Relaxed crystal structures

CaPdF6 (R-3), relaxed in r2SCAN+rVV10:
{"group": "R-3", "cell": {"a": 5.071, "c": 14.657}, "sites": [["Ca", "3a", 0, 0, 0], ["Pd", "3b", 0, 0, 0.5], ["F", "18f", 0.0388, 0.3531, 0.2434]]}

Ag2PdF6 (P-3m1), relaxed in r2SCAN+rVV10:
{"group": "P-3m1", "cell": {"a": 5.517, "c": 4.157}, "sites": [["Pd", "1a", 0, 0, 0], ["Ag", "2d", "1/3", "2/3", 0.7048], ["F", "6i", 0.1725, -0.1725, 0.241]]}

KAgPdF6 (P312), relaxed in r2SCAN+rVV10:
{"group": "P312", "cell": {"a": 5.932, "c": 4.909}, "sites": [["Pd", "1a", 0, 0, 0], ["Ag", "1c", "1/3", "2/3", 0], ["K", "1f", "2/3", "1/3", 0.5], ["F", "6l", 0.2676, -0.007, 0.2145]]}

CsPdF3 (I4/mcm), no spin, relaxed in r2SCAN+rVV10:
{"group": "I4/mcm", "cell": {"a": 6.412, "c": 8.286}, "sites": [["Cs", "4a", 0, 0, 0.25], ["Pd", "4d", 0, 0.5, 0], ["F", "4b", 0, 0.5, 0.25], ["F", "8h", 0.2185, 0.7185, 0]]}

RbAgPdF6 (F-43m), relaxed in r2SCAN+rVV10:
{"group": "F-43m", "cell": {"a": 8.415}, "sites": [["Rb", "4a", 0, 0, 0], ["Ag", "4c", 0.25, 0.25, 0.25], ["Pd", "4d", 0.75, 0.75, 0.75], ["F", "24g", 0.5183, 0.25, 0.25]]}

KAgPdF6 (I-4), relaxed in r2SCAN+rVV10:
{"group": "I-4", "cell": {"a": 5.856, "c": 8.415}, "sites": [["Pd", "2a", 0, 0, 0], ["Ag", "2b", 0, 0, 0.5], ["K", "2c", 0, 0.5, 0.25], ["F", "4e", 0, 0, 0.2317], ["F", "8g", 0.2709, 0.1925, -0.0004]]}

CsAgPdF4 (I-4m2), relaxed in r2SCAN+rVV10:
{"group": "I-4m2", "cell": {"a": 6.029, "c": 8.213}, "sites": [["Pd", "2a", 0, 0, 0], ["Ag", "2b", 0, 0, 0.5], ["Cs", "2c", 0, 0.5, 0.25], ["F", "8g", 0.2325, 0.2325, 0]]}

NaAgPdF6 (P312), relaxed in r2SCAN+rVV10:
{"group": "P312", "cell": {"a": 5.789, "c": 4.409}, "sites": [["Pd", "1a", 0, 0, 0], ["Ag", "1c", "1/3", "2/3", 0], ["Na", "1f", "2/3", "1/3", 0.5], ["F", "6l", 0.2828, 0.0041, 0.2357]]}

Ag2PdF6 (P-31m), relaxed in r2SCAN+rVV10:
{"group": "P-31m", "cell": {"a": 5.451, "c": 4.873}, "sites": [["Pd", "1a", 0, 0, 0], ["Ag", "2d", "1/3", "2/3", 0.5], ["F", "6k", 0.293, 0, 0.2296]]}

KAgPdF6 (P312), relaxed in r2SCAN:
{"group": "P312", "cell": {"a": 5.938, "c": 5.113}, "sites": [["Pd", "1a", 0, 0, 0], ["Ag", "1c", "1/3", "2/3", 0], ["K", "1f", "2/3", "1/3", 0.5], ["F", "6l", 0.2674, -0.006, 0.2077]]}
